Relaxed surfaces of Pd2CuAl (I4/mmm)

Miller indices refer to the conventional cell with roughly a = 4.0 Å, c = 6.8 Å. A slab's termination, or an adsorbate's site, needn't be the most stable one. Unless it was free, the lattice is the bulk crystal's, which may come from another functional.

A (112) slab (7 Al, 7 Cu and 14 Pd atoms), relaxed in r2SCAN:
28
Lattice="4.3964 0 0 0 5.6926 0 0 0 27.2957" pbc="T T F"
Al 2.116 0 7.147
Cu 2.122 2.846 7.06
Pd 4.327 1.419 7.238
Pd 4.327 4.273 7.238
Pd 2.241 1.435 9.281
Al 0.049 2.846 9.339
Pd 2.241 4.258 9.281
Cu 0.042 0 9.36
Al 2.611 0 11.443
Pd 0.417 1.425 11.497
Cu 2.618 2.846 11.465
Pd 0.417 4.267 11.497
Cu 0.711 0 13.648
Pd 2.909 1.419 13.648
Al 0.711 2.846 13.648
Pd 2.909 4.274 13.648
Pd 1.005 1.425 15.799
Cu 3.2 2.846 15.831
Pd 1.005 4.267 15.799
Al 3.207 0 15.853
Cu 1.38 0 17.935
Pd 3.577 1.435 18.014
Al 1.373 2.846 17.956
Pd 3.577 4.258 18.014
Al 3.703 0 20.149
Pd 1.491 1.419 20.058
Pd 1.491 4.273 20.058
Cu 3.696 2.846 20.235

A (100) slab (7 Al, 7 Cu and 14 Pd atoms), relaxed in r2SCAN:
28
Lattice="4.0253 0 0 0 6.7014 0 0 0 26.3559" pbc="T T F"
Cu 0 0 7.139
Pd 2.013 1.763 7.167
Al 0 3.351 7.223
Pd 2.013 4.939 7.167
Al 2.013 0 9.079
Pd 0 1.633 9.165
Cu 2.013 3.351 9.178
Pd 0 5.068 9.165
Cu 0 0 11.199
Pd 2.013 1.665 11.161
Al 0 3.351 11.152
Pd 2.013 5.036 11.161
Al 2.013 0 13.178
Pd 0 1.691 13.178
Cu 2.013 3.351 13.178
Pd 0 5.011 13.178
Cu 0 0 15.157
Pd 2.013 1.665 15.195
Al 0 3.351 15.204
Pd 2.013 5.036 15.195
Pd 0 1.633 17.191
Cu 2.013 3.351 17.178
Pd 0 5.068 17.191
Al 2.013 0 17.277
Al 0 3.351 19.133
Cu 0 0 19.217
Pd 2.013 1.763 19.189
Pd 2.013 4.939 19.189

A (101) slab (5 Al, 5 Cu and 10 Pd atoms), relaxed in r2SCAN with the first 10 atoms held:
20
Lattice="4.0253 0 0 -2.0127 3.9087 0 0 0 30.6706" pbc="T T F"
Pd 0 3.272 11.453
Al 0 0.8 12.316
Pd 2.013 2.236 13.179
Cu 0 3.672 14.041
Pd 0 1.199 14.904
Al 2.013 2.636 15.767
Pd 2.013 0.163 16.629
Cu 0 1.599 17.492
Pd 2.013 3.035 18.355
Al 2.013 0.563 19.217
Cu 0 0.061 7.258
Pd 2.013 1.52 8.058
Al 0 2.908 8.815
Pd 0 0.411 9.741
Cu 2.013 1.846 10.613
Pd 0 1.976 20.057
Cu 2.013 3.405 20.915
Pd 2.013 0.936 21.857
Al 0 2.28 22.666
Pd 2.013 3.618 23.396

A (213) slab (16 Al, 16 Cu and 32 Pd atoms), relaxed in r2SCAN:
64
Lattice="4.3964 0 0 -0.7109 17.6204 0 0 0 25.4934" pbc="T T F"
Cu 0.197 0.045 7.295
Pd 2.402 1.375 7.603
Pd -0.076 10.219 7.654
Al 0.168 2.761 7.933
Al 2.084 11.568 7.906
Pd 2.374 4.118 8.252
Pd -0.122 12.937 8.303
Cu 2.055 14.32 8.443
Cu 0.154 5.493 8.504
Pd 2.352 6.847 8.927
Pd -0.148 15.68 8.949
Al 1.998 17.025 9.139
Al 0.094 8.218 9.207
Pd 2.233 9.6 9.509
Pd 0.471 0.822 9.669
Cu 2.654 2.235 9.968
Cu 0.032 10.994 10.012
Pd 0.441 3.608 10.341
Pd 2.217 12.424 10.288
Al 2.633 4.996 10.628
Al 0.015 13.78 10.681
Pd 2.19 15.175 10.937
Pd 0.415 6.361 11.002
Cu 2.618 7.761 11.316
Cu -0.012 16.531 11.409
Pd 2.883 0.301 11.649
Pd 0.419 9.097 11.727
Al 2.591 10.498 11.989
Al 0.694 1.688 12.092
Pd 2.877 3.09 12.386
Pd 0.392 11.862 12.424
Cu 2.587 13.261 12.713
Cu 0.678 4.447 12.78
Pd 2.873 5.847 13.069
Pd 0.388 14.618 13.108
Al 2.57 16.02 13.402
Al 0.674 7.211 13.505
Pd 2.846 8.612 13.767
Pd 0.381 17.408 13.845
Cu 3.277 1.177 14.084
Cu 0.647 9.947 14.177
Pd 2.849 11.348 14.491
Pd 1.075 2.533 14.556
Al 3.249 3.929 14.812
Al 0.632 12.712 14.866
Pd 1.048 5.285 15.205
Pd 2.824 14.101 15.153
Cu 3.233 6.715 15.482
Cu 0.61 15.473 15.525
Pd 2.794 16.886 15.825
Pd 1.032 8.108 15.984
Al 3.171 9.491 16.287
Al 1.267 0.684 16.355
Pd 3.413 2.028 16.544
Pd 0.913 10.861 16.567
Cu 3.111 12.216 16.989
Cu 1.21 3.388 17.051
Pd 3.386 4.771 17.19
Pd 0.891 13.59 17.241
Al 1.18 6.14 17.587
Al 3.097 14.948 17.561
Pd 3.341 7.49 17.84
Pd 0.862 16.334 17.89
Cu 3.779 0.043 18.199
